Relaxed point defects in TiC2N4 (Pbcn)

Each is one defect in a periodic cell, named by the atoms that it adds and removes. Nearby atoms may have rearranged, and its site needn't be the most stable one. Unless it was free, the lattice is the bulk crystal's, which may come from another functional.

One interstitial N atom (C32N65Ti16, charge -3), loosely relaxed in r2SCAN+rVV10:
113
Lattice="9.2911 -7.3442 0 -9.2911 -7.3442 0 0 -7.3442 -10.9819" pbc="T T T"
N -3.546 -18.938 -10.657
N -3.627 -11.677 -10.723
N -1.057 -15.243 -10.648
N -1.105 -7.988 -10.593
C -2.398 -19.373 -10.442
C 7.038 -15.761 -10.389
C -2.192 -15.691 -10.425
C -2.498 -12.089 -10.448
N -1.292 -19.793 -10.27
N 5.924 -16.175 -10.238
N -3.294 -16.122 -10.236
N -1.383 -12.483 -10.194
Ti -4.657 -10.217 -9.654
Ti -4.615 -17.464 -9.629
Ti -0.011 -13.737 -9.606
Ti -0.034 -6.497 -9.582
N 3.29 -16.208 -9.087
N -5.919 -16.079 -9.121
N -7.952 -12.473 -9.069
N 1.316 -12.387 -9.039
C 2.215 -15.725 -8.858
C 2.267 -8.341 -8.88
C -6.847 -12.078 -8.839
C 2.42 -11.97 -8.819
N 1.111 -15.224 -8.589
N -5.703 -11.655 -8.582
N 3.556 -11.536 -8.58
N 1.129 -7.91 -8.635
N -3.531 -10.474 -7.969
N -1.026 -14.082 -7.871
N 5.74 -10.365 -7.921
N -1.099 -6.71 -7.943
C -2.397 -17.297 -7.693
C 7.063 -13.597 -7.66
C -2.384 -10.024 -7.711
C -2.176 -13.674 -7.631
N -1.283 -16.904 -7.501
N -1.293 -9.604 -7.485
N -3.291 -13.292 -7.429
N 5.978 -13.159 -7.403
Ti -4.571 -11.888 -6.861
Ti 0.193 -8.328 -6.854
Ti 0.036 -15.548 -6.817
Ti 4.591 -11.748 -6.788
N 1.375 -16.947 -6.324
N -5.918 -13.222 -6.268
N 3.338 -13.203 -6.28
N 1.412 -9.473 -6.294
C -6.809 -9.999 -6.105
C 2.26 -6.274 -6.07
C 2.261 -13.666 -6.036
N -5.663 -10.419 -5.858
N 1.149 -14.154 -5.765
N 3.517 -10.439 -5.776
N 1.109 -6.685 -5.848
C 2.158 -10.285 -5.553
N -1.057 -15.331 -5.193
N -3.489 -11.607 -5.175
N 5.794 -11.481 -5.166
N -1.045 -7.899 -5.155
C -2.216 -15.697 -4.925
C -2.365 -12.087 -4.858
C 6.923 -11.934 -4.938
C -2.166 -8.35 -4.914
N -3.271 -8.783 -4.693
N 5.957 -8.694 -4.673
N -1.275 -5.034 -4.733
N -1.303 -12.537 -4.568
N 1.537 -10.948 -4.59
Ti -4.561 -10.138 -4.154
Ti 4.584 -10.099 -4.17
Ti 0.011 -6.417 -4.159
Ti 0.151 -13.875 -3.947
C 2.142 -11.741 -3.671
N 1.344 -5.055 -3.558
N -5.943 -8.856 -3.522
N 3.37 -8.622 -3.498
C 2.466 -4.687 -3.351
N 1.385 -12.764 -3.29
C -7.081 -8.557 -3.286
C 2.261 -8.232 -3.299
N 3.4 -11.491 -3.183
N -5.669 -11.639 -3.115
N 1.101 -7.827 -3.074
N 1.036 -15.584 -3.042
N -3.512 -10.476 -2.417
N 5.68 -10.457 -2.423
N -1.116 -6.717 -2.446
N -1.114 -14.278 -2.335
C -2.288 -6.308 -2.274
C -2.392 -9.996 -2.173
C -2.222 -13.787 -2.117
C 6.818 -10.085 -2.129
N -3.41 -5.918 -2.145
N -1.309 -9.533 -1.962
N -3.31 -13.306 -1.926
N -1.358 -2.393 -1.844
Ti 4.453 -11.914 -1.609
Ti -4.599 -11.947 -1.403
Ti -0.009 -8.15 -1.413
Ti -0.029 -1.048 -1.318
N -6.044 -5.959 -0.911
N 1.31 -9.508 -0.831
N 3.336 -5.92 -0.798
C -7.131 -6.403 -0.659
N 1.293 -2.382 -0.674
C 2.388 -9.99 -0.63
C 2.219 -6.299 -0.587
C 2.427 -2.744 -0.54
N 3.5 -10.492 -0.39
N -8.241 -6.869 -0.362
N 1.069 -6.701 -0.351
N 3.596 -3.124 -0.368

One interstitial N atom (C32N65Ti16, charge +2, atomic moments summing to 0.7 μB), loosely relaxed in r2SCAN+rVV10:
113
Lattice="9.2911 -7.3442 0 -9.2911 -7.3442 0 0 -7.3442 -10.9819" pbc="T T T"
N -3.574 -18.897 -10.622
N -1.09 -15.254 -10.629
N 8.193 -15.229 -10.638
N -3.556 -11.607 -10.641
C -2.434 -19.329 -10.38
C -2.235 -15.665 -10.383
C 7.067 -15.694 -10.388
C -2.418 -12.035 -10.384
N -1.33 -19.743 -10.161
N -3.35 -16.056 -10.16
N 5.977 -16.133 -10.156
N -1.315 -12.442 -10.155
Ti -0.005 -21.093 -9.649
Ti -4.673 -17.395 -9.645
Ti 0.007 -13.787 -9.615
Ti -4.64 -10.144 -9.614
N 3.312 -16.147 -9.074
N -7.98 -12.455 -8.983
N 1.356 -12.434 -9.041
N 3.235 -8.765 -9.032
C 2.223 -15.71 -8.849
C -6.869 -12.04 -8.782
C 2.438 -11.99 -8.808
C 2.138 -8.34 -8.798
N 1.104 -15.239 -8.576
N -5.727 -11.612 -8.556
N 3.565 -11.527 -8.528
N 1 -7.897 -8.533
N -1.024 -14.085 -7.851
N -3.557 -10.467 -7.888
N 5.819 -10.468 -7.933
N -1.349 -6.736 -7.894
C -2.336 -17.355 -7.701
C 6.806 -13.883 -7.586
C -2.173 -13.665 -7.612
C -2.437 -10.003 -7.636
N -1.24 -16.931 -7.504
N -3.285 -13.273 -7.403
N -1.349 -9.545 -7.414
N 5.64 -13.529 -7.23
Ti 0.038 -15.594 -6.895
N 4.648 -14.417 -6.858
Ti 4.651 -11.61 -6.855
Ti -4.636 -11.941 -6.848
Ti -0.026 -8.246 -6.807
N 3.657 -13.529 -6.488
N 1.363 -16.89 -6.288
N -5.989 -13.271 -6.289
N 1.254 -9.582 -6.197
C 2.493 -13.883 -6.122
C -6.838 -10.001 -6.067
C 2.19 -6.319 -6.085
C 2.348 -10.011 -6
N 1.36 -14.082 -5.804
N -5.716 -10.463 -5.815
N 3.483 -10.473 -5.769
N 1.039 -6.739 -5.849
N -0.989 -15.244 -5.168
N 5.737 -11.537 -5.182
N -3.547 -11.605 -5.14
N -1.087 -7.897 -5.121
C -2.124 -15.691 -4.902
C -2.406 -12.037 -4.915
C 6.864 -11.996 -4.898
C -2.21 -8.361 -4.852
N -1.297 -12.457 -4.714
N 6.071 -8.777 -4.668
N -1.344 -5.093 -4.66
N -3.302 -8.791 -4.629
Ti 0.012 -13.753 -4.051
Ti -4.636 -10.136 -4.089
Ti 4.688 -10.063 -4.057
Ti 0.009 -6.44 -4.085
N 1.34 -12.405 -3.537
N -5.968 -8.784 -3.546
N 3.364 -8.726 -3.542
N 1.33 -5.093 -3.548
C 2.446 -11.995 -3.322
C -7.059 -8.35 -3.31
C 2.252 -8.326 -3.32
C 2.432 -4.684 -3.319
N 1.105 -15.233 -3.058
N -5.721 -11.599 -3.063
N 3.589 -11.568 -3.085
N 1.11 -7.906 -3.074
N -1.055 -14.072 -2.415
N -3.555 -10.457 -2.391
N 5.744 -10.435 -2.39
N -1.071 -6.775 -2.393
C -2.202 -13.65 -2.153
C -2.209 -6.34 -2.151
C -2.422 -10.01 -2.141
C 6.878 -9.986 -2.142
N -3.302 -13.257 -1.912
N -1.324 -9.584 -1.923
N 7.973 -9.557 -1.929
N -3.312 -5.92 -1.941
Ti 0 -15.56 -1.355
Ti 0.011 -8.257 -1.36
Ti -4.629 -4.577 -1.371
Ti -4.647 -11.911 -1.35
N 1.341 -9.589 -0.804
N -5.975 -5.924 -0.81
N 3.326 -5.906 -0.778
N 1.323 -2.213 -0.783
C 2.437 -10.018 -0.584
C -7.078 -6.309 -0.568
C 2.227 -6.334 -0.569
C 2.422 -2.634 -0.576
N 3.569 -10.468 -0.331
N 1.092 -6.777 -0.326
N -8.227 -6.724 -0.306
N 3.561 -3.076 -0.335

One interstitial N atom (C32N65Ti16, charge -2, atomic moments summing to 0.7 μB), loosely relaxed in r2SCAN+rVV10:
113
Lattice="9.2911 -7.3442 0 -9.2911 -7.3442 0 0 -7.3442 -10.9819" pbc="T T T"
N -1.058 -15.242 -10.653
N -3.622 -11.677 -10.719
N -3.557 -18.933 -10.648
N 8.181 -15.311 -10.612
C -2.414 -19.37 -10.422
C 7.039 -15.755 -10.398
C -2.193 -15.69 -10.422
C -2.489 -12.086 -10.445
N -1.31 -19.791 -10.233
N 5.932 -16.181 -10.232
N -3.294 -16.121 -10.226
N -1.375 -12.474 -10.191
Ti -4.663 -10.213 -9.655
Ti -4.626 -17.45 -9.626
Ti -0.005 -13.745 -9.61
Ti -0.048 -6.488 -9.567
N 3.295 -16.199 -9.086
N -5.936 -16.073 -9.121
N -7.968 -12.475 -9.046
N 1.315 -12.396 -9.038
C 2.217 -15.725 -8.86
C 2.248 -8.347 -8.874
C -6.862 -12.077 -8.827
C 2.415 -11.971 -8.814
N 1.108 -15.232 -8.593
N -5.716 -11.652 -8.581
N 3.548 -11.529 -8.569
N 1.106 -7.927 -8.623
N -3.545 -10.485 -7.965
N -1.036 -14.094 -7.881
N 5.725 -10.357 -7.904
N -1.113 -6.741 -7.922
C -2.414 -17.294 -7.673
C -2.399 -10.039 -7.712
C -2.185 -13.682 -7.641
C 7.055 -13.613 -7.645
N -1.298 -16.906 -7.473
N -1.306 -9.621 -7.489
N -3.298 -13.294 -7.435
N 5.973 -13.157 -7.4
Ti 0.038 -15.571 -6.854
Ti -4.597 -11.912 -6.878
Ti 0.161 -8.365 -6.856
Ti 4.595 -11.765 -6.794
N 1.378 -16.941 -6.332
N -5.923 -13.249 -6.281
N 3.329 -13.213 -6.281
N 1.363 -9.568 -6.298
C 2.247 -13.665 -6.051
C -6.811 -10.006 -6.106
C 2.265 -6.326 -6.078
N -5.673 -10.436 -5.851
N 1.124 -14.137 -5.79
N 3.49 -10.453 -5.751
N 1.124 -6.762 -5.849
C 2.138 -10.317 -5.549
N -1.032 -15.319 -5.171
N -3.493 -11.612 -5.175
N 5.799 -11.484 -5.17
N -1.044 -7.924 -5.152
C -2.196 -15.696 -4.916
C -2.373 -12.084 -4.878
C 6.927 -11.948 -4.946
C -2.17 -8.366 -4.915
N -3.277 -8.794 -4.7
N 5.978 -8.702 -4.684
N -1.276 -5.06 -4.745
N -1.297 -12.529 -4.61
N 1.556 -10.909 -4.482
Ti 4.601 -10.101 -4.169
Ti 0.02 -6.44 -4.165
Ti -4.568 -10.137 -4.15
Ti 0.077 -13.885 -4.034
C 2.221 -11.702 -3.618
N 1.352 -5.065 -3.593
N -5.944 -8.836 -3.531
N 3.387 -8.631 -3.498
C 2.466 -4.687 -3.366
N 1.411 -12.716 -3.324
C -7.063 -8.478 -3.298
C 2.279 -8.238 -3.294
N 3.461 -11.498 -3.156
N -5.675 -11.629 -3.112
N 1.12 -7.83 -3.066
N 1.07 -15.445 -3.045
N -1.099 -6.727 -2.451
N -1.105 -14.243 -2.377
N -3.522 -10.468 -2.417
N 5.704 -10.461 -2.423
C -2.264 -6.32 -2.259
C -2.398 -9.993 -2.173
C -2.219 -13.759 -2.139
C 6.839 -10.066 -2.145
N -3.386 -5.931 -2.105
N -1.312 -9.538 -1.963
N -3.304 -13.289 -1.929
N -1.338 -2.351 -1.882
Ti 4.509 -11.934 -1.554
Ti -4.612 -11.932 -1.395
Ti 0.003 -8.166 -1.407
Ti -0.031 -1.004 -1.328
N -6.048 -5.953 -0.915
N 1.316 -9.525 -0.832
N 3.335 -5.912 -0.803
N 1.302 -2.337 -0.724
C 2.396 -10.001 -0.627
C -7.135 -6.384 -0.642
C 2.223 -6.299 -0.588
C 2.428 -2.714 -0.565
N 3.51 -10.497 -0.386
N 3.589 -3.109 -0.368
N -8.25 -6.834 -0.345
N 1.075 -6.711 -0.346

One interstitial C atom (C33N64Ti16, charge +4), loosely relaxed in r2SCAN+rVV10:
113
Lattice="9.2911 -7.3442 0 -9.2911 -7.3442 0 0 -7.3442 -10.9819" pbc="T T T"
N -3.594 -18.901 -10.677
N 8.196 -15.263 -10.642
N -1.101 -15.244 -10.618
N -3.569 -11.679 -10.625
C -2.464 -19.359 -10.424
C 7.071 -15.737 -10.399
C -2.258 -15.649 -10.427
C -2.402 -12.058 -10.385
N -3.382 -16.036 -10.267
N -1.372 -19.795 -10.191
N 5.986 -16.196 -10.197
N -1.288 -12.415 -10.175
Ti -4.663 -17.374 -9.716
Ti -0.018 -21.103 -9.625
Ti 0.02 -13.793 -9.634
Ti -4.637 -10.161 -9.613
N 3.361 -16.128 -9.091
N -7.966 -12.443 -9.067
N 1.326 -12.376 -9.112
N 3.286 -8.804 -9.051
C 2.288 -15.666 -8.865
C -6.865 -12.038 -8.827
C 2.421 -12.012 -8.837
C 2.189 -8.36 -8.837
N 1.171 -15.177 -8.597
N -5.725 -11.609 -8.567
N 1.064 -7.905 -8.591
N 3.577 -11.632 -8.533
N 5.827 -10.32 -7.971
N -0.993 -14.055 -7.865
N -3.544 -10.472 -7.921
N -1.098 -6.769 -7.888
C -2.293 -17.27 -7.787
C -2.41 -10.027 -7.663
N -1.179 -16.894 -7.611
C -2.146 -13.645 -7.619
C 7.082 -13.625 -7.647
N -3.26 -13.267 -7.404
N 5.999 -13.143 -7.432
N -1.313 -9.603 -7.432
Ti 4.78 -11.671 -7.096
Ti 0.107 -15.571 -6.977
Ti -4.629 -11.939 -6.885
Ti -0.003 -8.251 -6.88
N 1.391 -16.849 -6.315
N -5.965 -13.263 -6.294
N 1.416 -9.544 -6.318
C -6.814 -9.975 -6.093
C 2.524 -9.934 -6.115
C 2.224 -6.332 -6.075
N 3.677 -10.375 -5.863
N 1.362 -14.059 -5.844
N -5.701 -10.446 -5.844
N 1.084 -6.773 -5.82
C 2.457 -13.671 -5.645
N 3.673 -13.255 -5.559
N -0.978 -15.271 -5.209
N -3.535 -11.564 -5.153
N -1.06 -7.96 -5.146
C -2.096 -15.747 -5.007
C -2.416 -12.024 -4.911
N 5.429 -11.929 -4.917
C -2.209 -8.369 -4.897
N 6.097 -8.866 -4.831
N -1.329 -12.496 -4.68
C 6.641 -12.359 -4.716
N -3.327 -8.74 -4.671
C 4.222 -12.552 -4.583
N -1.511 -5.255 -4.633
Ti -4.645 -10.1 -4.113
Ti 4.712 -9.937 -4.139
Ti 0.067 -6.547 -4.1
Ti -0.165 -13.866 -3.975
N -5.992 -8.747 -3.559
N 1.286 -5.12 -3.567
N 3.641 -12.06 -3.459
N 3.351 -8.823 -3.448
N 1.189 -12.378 -3.277
C 2.345 -12.233 -3.349
C -7.096 -8.353 -3.315
C 2.236 -8.401 -3.27
C 2.378 -4.665 -3.35
N 1.059 -15.245 -3.07
N -5.787 -11.549 -3.099
N 1.105 -7.967 -3.06
N -1.196 -14.188 -2.416
N -3.58 -10.466 -2.422
N 5.642 -10.498 -2.446
N -1.067 -6.834 -2.4
C -2.338 -13.729 -2.154
C 6.779 -10.038 -2.163
C -2.446 -10.035 -2.149
C -2.194 -6.398 -2.142
N -1.347 -9.627 -1.899
N 7.865 -9.606 -1.921
N -3.296 -5.959 -1.933
N 5.872 -5.954 -1.936
Ti 4.571 -4.538 -1.377
Ti -0.011 -8.317 -1.317
Ti -4.581 -4.645 -1.267
Ti -0.045 -0.945 -1.335
N -6.013 -5.916 -0.879
N 1.321 -9.627 -0.77
N 3.278 -5.896 -0.834
N 1.243 -2.313 -0.814
C 2.428 -10.053 -0.588
C -7.105 -6.345 -0.622
C 2.193 -6.345 -0.604
C 2.353 -2.691 -0.588
N 3.571 -10.497 -0.391
N -8.233 -6.793 -0.36
N 1.07 -6.806 -0.34
N 3.504 -3.093 -0.342

One interstitial C atom (C33N64Ti16, charge +3, atomic moments summing to 0.6 μB), loosely relaxed in r2SCAN+rVV10:
113
Lattice="9.2911 -7.3442 0 -9.2911 -7.3442 0 0 -7.3442 -10.9819" pbc="T T T"
N -3.591 -18.915 -10.665
N -3.578 -11.677 -10.655
N -1.093 -15.258 -10.614
N 8.191 -15.264 -10.645
C -2.459 -19.368 -10.412
C -2.244 -15.672 -10.404
C 7.065 -15.736 -10.409
C -2.416 -12.064 -10.412
N -1.365 -19.8 -10.183
N 5.977 -16.194 -10.213
N -3.362 -16.066 -10.228
N -1.304 -12.432 -10.203
Ti -4.656 -17.4 -9.684
Ti 0.013 -13.785 -9.633
Ti 9.27 -13.775 -9.615
Ti -4.639 -10.167 -9.633
N 3.34 -16.143 -9.098
N -7.973 -12.453 -9.054
N 1.314 -12.371 -9.108
N 3.287 -8.81 -9.043
C 2.27 -15.673 -8.862
C -6.869 -12.045 -8.832
C 2.412 -12.01 -8.835
C 2.19 -8.37 -8.831
N 1.16 -15.175 -8.586
N -5.727 -11.614 -8.585
N 1.063 -7.917 -8.586
N 3.569 -11.636 -8.536
N -1.002 -14.044 -7.871
N -3.555 -10.473 -7.935
N 5.819 -10.361 -7.929
N -1.111 -6.781 -7.889
C -2.317 -17.266 -7.726
C -2.422 -10.03 -7.673
C 7.061 -13.652 -7.647
C -2.157 -13.642 -7.627
N -1.218 -16.85 -7.54
N -3.273 -13.267 -7.412
N 5.971 -13.187 -7.433
N -1.326 -9.607 -7.436
Ti 4.751 -11.716 -7.051
Ti 0.113 -15.53 -6.923
Ti -4.636 -11.933 -6.889
Ti -0.009 -8.264 -6.876
N 1.382 -16.857 -6.323
N -5.974 -13.266 -6.308
N 1.395 -9.558 -6.309
C -6.823 -9.977 -6.102
C 2.509 -9.939 -6.112
C 2.217 -6.336 -6.085
N 3.667 -10.357 -5.872
N 1.301 -14.032 -5.806
N -5.707 -10.448 -5.85
N 1.079 -6.779 -5.826
C 2.416 -13.613 -5.671
N 3.59 -13.157 -5.607
N -0.996 -15.247 -5.178
N -3.554 -11.579 -5.156
N -1.066 -7.959 -5.145
C -2.105 -15.744 -4.969
N 5.458 -11.924 -4.959
C -2.431 -12.033 -4.906
C -2.213 -8.375 -4.9
N 6.097 -8.884 -4.791
N -1.337 -12.482 -4.676
C 6.677 -12.327 -4.746
N -3.329 -8.754 -4.683
N -1.477 -5.228 -4.645
C 4.313 -12.681 -4.525
Ti -4.653 -10.107 -4.121
Ti 4.698 -9.994 -4.145
Ti 0.065 -6.547 -4.099
Ti -0.095 -13.808 -4.015
N -5.991 -8.757 -3.565
N 1.296 -5.133 -3.566
N 3.341 -8.858 -3.458
C 2.384 -12.153 -3.377
N 3.672 -12.017 -3.441
N 1.227 -12.34 -3.334
C -7.091 -8.351 -3.321
C 2.233 -8.423 -3.281
C 2.389 -4.681 -3.347
N 1.068 -15.242 -3.066
N -5.776 -11.567 -3.096
N 1.105 -7.975 -3.067
N -1.137 -14.143 -2.417
N -3.587 -10.454 -2.42
N 5.667 -10.499 -2.446
N -1.069 -6.828 -2.402
C -2.28 -13.693 -2.162
C 6.797 -10.032 -2.168
C -2.452 -10.024 -2.149
C -2.2 -6.397 -2.148
N -3.371 -13.273 -1.945
N -1.352 -9.617 -1.901
N 7.882 -9.589 -1.934
N -3.304 -5.968 -1.939
Ti -4.699 -11.894 -1.378
Ti -0.012 -8.31 -1.323
Ti -4.596 -4.652 -1.312
Ti -0.03 -0.929 -1.346
N -6.007 -5.922 -0.861
N 1.315 -9.627 -0.768
N 3.295 -5.906 -0.828
N 1.27 -2.289 -0.81
C 2.423 -10.056 -0.6
C -7.102 -6.345 -0.612
C 2.204 -6.345 -0.604
C 2.378 -2.68 -0.585
N 3.567 -10.499 -0.413
N -8.231 -6.79 -0.345
N 1.076 -6.8 -0.345
N 3.525 -3.095 -0.336

N in place of one Ti atom (C32N65Ti15, charge +1), loosely relaxed in r2SCAN+rVV10:
112
Lattice="9.2911 -7.3442 0 -9.2911 -7.3442 0 0 -7.3442 -10.9819" pbc="T T T"
N -3.549 -18.838 -10.682
N 8.083 -15.371 -10.735
N -1.096 -15.235 -10.647
N -3.52 -11.516 -10.631
C -2.325 -19.191 -10.466
C 6.953 -15.675 -10.441
C -2.253 -15.636 -10.425
C -2.39 -11.974 -10.396
N -1.22 -19.539 -10.25
N -3.371 -16.014 -10.228
N -1.294 -12.415 -10.19
N 5.809 -15.979 -10.118
Ti -4.582 -17.497 -9.748
Ti 4.68 -17.374 -9.703
Ti 0.002 -13.789 -9.645
N -6.025 -15.853 -9.088
N 1.348 -12.447 -9.055
N 3.202 -16.34 -8.94
C 2.276 -7.93 -8.852
C 2.144 -15.804 -8.787
C 2.423 -11.971 -8.847
C -7.13 -12.361 -8.745
N -6.047 -11.9 -8.732
N 1.048 -15.26 -8.577
N -8.396 -12.613 -8.591
N 3.536 -11.463 -8.591
N 1.054 -7.664 -8.462
N 0.444 -6.468 -8.44
N -1.083 -14.067 -7.901
C 7.483 -13.287 -7.857
N -3.693 -10.515 -7.898
N 5.684 -10.317 -7.926
N -0.758 -6.72 -7.922
C -2.461 -17.242 -7.671
C -2.231 -13.667 -7.684
C -2.582 -10.019 -7.673
N 6.384 -12.957 -7.612
N -3.352 -13.278 -7.475
N -1.491 -9.539 -7.469
N -1.353 -16.856 -7.443
Ti 0.006 -15.543 -6.852
Ti 4.649 -11.803 -6.923
Ti -4.636 -12.015 -6.734
Ti -0.078 -8.478 -6.693
N 3.413 -13.267 -6.434
N 1.286 -16.942 -6.296
N 1.257 -9.792 -6.346
C 2.311 -13.677 -6.151
N -5.967 -13.378 -6.206
C -6.915 -10.055 -6.098
C 2.397 -10.109 -6.11
C 2.239 -6.496 -5.986
N -5.788 -10.534 -5.874
N 3.553 -10.454 -5.864
N 1.182 -14.097 -5.848
N 1.105 -6.97 -5.781
N -1.082 -15.19 -5.17
N 5.756 -11.603 -5.219
N -3.59 -11.678 -5.148
N -1.106 -8.038 -5.102
C 6.873 -12.085 -4.954
C -2.212 -15.655 -4.937
C -2.416 -12.059 -4.908
C -2.278 -8.437 -4.9
N -1.3 -12.41 -4.7
N -3.392 -8.819 -4.737
N 5.986 -8.764 -4.745
N -1.338 -5.216 -4.74
Ti 0.057 -13.8 -4.099
Ti -4.738 -10.174 -4.098
Ti 4.705 -10.121 -4.094
Ti 0.005 -6.513 -4.065
N 1.372 -12.457 -3.565
N -6.019 -8.84 -3.577
N 3.329 -8.808 -3.557
N 1.306 -5.155 -3.568
C 2.477 -12.042 -3.354
C -7.122 -8.406 -3.367
C 2.228 -8.408 -3.315
C 2.403 -4.734 -3.328
N 1.047 -15.302 -3.129
N -5.759 -11.636 -3.073
N 3.614 -11.606 -3.123
N 1.089 -7.976 -3.055
N -3.595 -10.437 -2.452
N 5.77 -10.419 -2.47
N -1.035 -14.042 -2.399
N -1.041 -6.791 -2.397
C 6.931 -9.976 -2.266
C -2.461 -9.995 -2.187
C -2.171 -13.615 -2.136
N 8.025 -9.545 -2.099
C -2.169 -6.319 -2.148
N -1.365 -9.576 -1.951
N -3.28 -13.217 -1.911
N -3.253 -5.877 -1.931
Ti 4.669 -11.901 -1.379
Ti 0.01 -15.507 -1.272
Ti -4.628 -11.913 -1.345
Ti 0.001 -8.28 -1.347
N 1.301 -9.639 -0.78
N 3.336 -5.917 -0.772
N -5.859 -5.836 -0.774
N 1.228 -2.332 -0.781
C 2.431 -9.999 -0.601
C -6.946 -6.373 -0.641
C 2.24 -6.353 -0.567
C 2.346 -2.694 -0.574
N -8.021 -6.903 -0.458
N 3.596 -10.369 -0.393
N 1.106 -6.805 -0.326
N 3.516 -3.064 -0.337

N in place of one Ti atom (C32N65Ti15, charge +3, atomic moments summing to 1.4 μB), loosely relaxed in r2SCAN+rVV10:
112
Lattice="9.2911 -7.3442 0 -9.2911 -7.3442 0 0 -7.3442 -10.9819" pbc="T T T"
N 8.041 -15.295 -10.78
N -3.508 -18.815 -10.685
N -3.49 -11.501 -10.667
N -1.109 -15.242 -10.637
C -2.327 -19.224 -10.538
C 6.926 -15.649 -10.472
N -1.206 -19.639 -10.425
C -2.252 -15.658 -10.434
C -2.366 -11.969 -10.421
N -3.37 -16.076 -10.262
N -1.277 -12.424 -10.208
N 5.801 -16.009 -10.144
Ti -4.628 -17.416 -9.659
Ti 4.676 -17.405 -9.685
Ti 0.009 -13.782 -9.622
N -6.025 -15.864 -9.071
N 1.38 -12.453 -9.074
N 3.202 -16.347 -8.967
C 2.456 -11.985 -8.864
C 2.148 -15.808 -8.799
C 2.279 -7.941 -8.826
C -7.146 -12.359 -8.721
N -6.06 -11.905 -8.722
N 1.057 -15.257 -8.579
N -8.415 -12.62 -8.574
N 3.574 -11.481 -8.61
N 1.067 -7.676 -8.421
N 0.447 -6.483 -8.409
N -1.072 -14.054 -7.902
N -3.697 -10.535 -7.905
N 5.682 -10.3 -7.926
N -0.757 -6.753 -7.904
C 7.497 -13.309 -7.815
C -2.46 -17.221 -7.667
C -2.225 -13.665 -7.677
C -2.586 -10.039 -7.672
N 6.403 -12.936 -7.618
N -3.349 -13.294 -7.458
N -1.496 -9.562 -7.455
N -1.354 -16.838 -7.438
Ti 4.662 -11.814 -6.901
Ti 0.025 -15.529 -6.844
Ti -4.638 -12.029 -6.72
Ti -0.082 -8.51 -6.674
N 3.433 -13.267 -6.429
N 1.287 -16.936 -6.298
N 1.251 -9.836 -6.326
N -5.975 -13.389 -6.189
C 2.329 -13.672 -6.146
C -6.918 -10.056 -6.097
C 2.396 -10.13 -6.1
C 2.236 -6.515 -5.959
N -5.794 -10.541 -5.869
N 3.565 -10.453 -5.866
N 1.197 -14.083 -5.846
N 1.106 -6.997 -5.748
N -1.075 -15.161 -5.168
N 5.767 -11.585 -5.222
N -3.594 -11.672 -5.136
N -1.118 -8.056 -5.092
C -2.202 -15.627 -4.933
C 6.876 -12.08 -4.946
C -2.415 -12.037 -4.905
C -2.294 -8.441 -4.894
N -1.291 -12.374 -4.703
N -3.414 -8.807 -4.732
N 5.996 -8.738 -4.738
N -1.345 -5.227 -4.723
Ti 0.066 -13.741 -4.117
Ti -4.747 -10.153 -4.117
Ti 4.703 -10.078 -4.141
Ti -0.015 -6.53 -4.07
N 1.396 -12.429 -3.561
N -6.044 -8.839 -3.587
N 3.325 -8.797 -3.571
N 1.289 -5.167 -3.556
C 2.503 -12.015 -3.353
C -7.137 -8.386 -3.37
C 2.223 -8.411 -3.311
C 2.381 -4.738 -3.33
N 1.041 -15.259 -3.124
N -5.775 -11.633 -3.087
N 3.642 -11.583 -3.122
N 1.083 -7.991 -3.038
N 5.803 -10.416 -2.484
N -1.046 -14.015 -2.408
N -3.619 -10.427 -2.436
N -1.081 -6.831 -2.388
C 6.96 -9.986 -2.279
C -2.192 -13.597 -2.161
C -2.476 -10.007 -2.181
N 8.063 -9.576 -2.1
C -2.207 -6.365 -2.143
N -3.308 -13.214 -1.947
N -1.371 -9.614 -1.934
N -3.293 -5.914 -1.924
Ti 4.754 -11.829 -1.431
Ti -0.009 -8.314 -1.36
Ti 4.597 -4.586 -1.421
Ti -0.053 -15.507 -1.339
N 1.291 -9.671 -0.761
N 3.326 -5.906 -0.766
N -5.861 -5.798 -0.716
N 1.298 -2.15 -0.743
C 2.408 -10.067 -0.591
C 2.234 -6.371 -0.562
C -6.943 -6.338 -0.605
C 2.39 -2.607 -0.56
N 3.564 -10.478 -0.384
N -8.013 -6.886 -0.405
N 1.111 -6.839 -0.33
N 3.523 -3.071 -0.328
